Relaxed structures from a DFT study of the aqueous cleavage of the Si-Ge bond of SiHF2-GeH3 (a cluster model of SiGe) by water; 3 further explicit waters

They can include metastable forms and fragments. Learned potentials proposed many of the starting structures.

The reactants' complex (2 F, 1 Ge, 12 H, 4 O and 1 Si atoms, singlet), relaxed in B3LYP-D4 in a continuum of water:
20
pbc="F F F"
F 3.027 -2.226 -0.068
Si 1.942 -1.035 0.252
F 0.977 -1.173 -1.047
Ge 0.867 -1.689 2.276
O -2.257 0.185 0.403
O 0.323 0.95 0.577
O -2.151 0.675 -2.293
O 0.219 2.04 -1.953
H 2.77 0.177 0.15
H 1.081 -0.603 3.345
H -0.642 -1.863 2.027
H 1.448 -3.021 2.79
H -2.303 -0.772 0.551
H -2.321 0.303 -0.578
H -0.635 0.682 0.622
H 0.484 1.507 1.353
H -2.828 1.282 -2.626
H -1.314 1.202 -2.274
H 0.364 1.708 -1.035
H 0.949 1.67 -2.473

The products' complex (2 F, 1 Ge, 12 H, 4 O and 1 Si atoms, singlet), relaxed in B3LYP-D4 in a continuum of water:
20
pbc="F F F"
F -4.041 -0.111 -0.715
Si -2.603 -0.631 -0.215
F -2.079 -1.522 -1.446
Ge 1.394 -1.93 -0.031
O 0.306 0.95 2.107
O -1.616 0.594 0.079
O -0.127 1.902 -1.545
O 1.992 1.922 0.153
H -2.804 -1.475 0.957
H 0.137 -2.09 0.841
H 1.082 -1.011 -1.223
H 1.831 -3.313 -0.548
H 1.478 1.551 0.913
H 0.596 0.082 2.428
H -0.433 0.752 1.492
H 2.526 -1.318 0.811
H 0.083 1.394 -2.345
H -1.069 1.1 -0.624
H 2.632 1.229 -0.073
H 0.716 1.925 -1.018

An intermediate (2 F, 1 Ge, 12 H, 4 O and 1 Si atoms, singlet), relaxed in B3LYP-D4 in a continuum of water:
20
pbc="F F F"
F 0.644 -1.964 -0.629
Si -1.007 -1.432 -0.988
F -2.652 -0.935 -1.301
Ge -0.193 0.492 -2.171
O -0.011 2.602 1.184
O 2.473 -0.671 0.837
O 0.385 0.196 2.031
O -1.257 -1.262 0.698
H -1.271 -2.754 -1.607
H -0.822 1.795 -1.604
H -0.586 0.474 -3.67
H 1.341 0.694 -2.12
H -0.712 3.07 1.666
H 0.219 1.156 1.72
H 1.937 -1.23 0.227
H 3.016 -1.289 1.351
H -0.302 -0.394 1.547
H 1.293 -0.099 1.646
H -2.165 -0.998 0.916
H -0.328 2.548 0.266

An intermediate (2 F, 1 Ge, 12 H, 4 O and 1 Si atoms, singlet), relaxed in B3LYP-D4 in a continuum of water:
20
pbc="F F F"
F -1.543 3.356 1.155
Si -1.36 1.706 0.817
F -1.497 1.277 2.398
Ge 0.869 1.848 -0.039
O 0.831 -1.657 1.405
O 1.301 -2.125 -1.33
O -1.149 -1.11 -2.008
O -1.329 -0.295 0.512
H -2.577 1.626 -0.013
H 1.841 1.007 0.819
H 0.939 1.292 -1.477
H 1.4 3.298 -0.065
H 0.724 -2.413 2.004
H -1.053 -0.357 -2.612
H 2.039 -1.564 -1.614
H 1.234 -1.981 -0.359
H -1.338 -0.566 -0.456
H -0.232 -1.469 -1.893
H -0.576 -0.801 0.918
H 1.475 -1.072 1.837

An intermediate (2 F, 1 Ge, 12 H, 4 O and 1 Si atoms, singlet), relaxed in B3LYP-D4 in a continuum of water:
20
pbc="F F F"
F 2.312 -0.807 1.532
Si 1.702 -1.982 0.607
F 1.106 -3.039 1.659
Ge -2.442 -1.12 0.641
O 0.535 -1.404 -0.335
O 0.704 1.034 -1.364
O 2.175 2.027 0.49
O -1.646 2.008 -1.184
H 2.808 -2.592 -0.126
H -3.636 -2.061 0.186
H -3.16 0.255 0.25
H -2.813 -1.061 2.183
H 0.638 0.075 -1.07
H -0.49 -1.351 0.011
H -2.192 1.364 -0.685
H 1.296 1.49 -0.658
H -0.249 1.435 -1.307
H 2.407 1.258 1.04
H -2.081 2.093 -2.048
H 3.025 2.378 0.176

A reactant or product on its own (2 F, 2 H, 1 O and 1 Si atoms, singlet), relaxed in B3LYP-D4 in a continuum of water:
6
pbc="F F F"
O -0.076 -0.107 1.267
Si -0.132 0.186 -0.316
F -0.52 -1.137 -1.138
F 1.315 0.588 -0.883
H 0.504 -0.777 1.667
H -1.091 1.247 -0.597
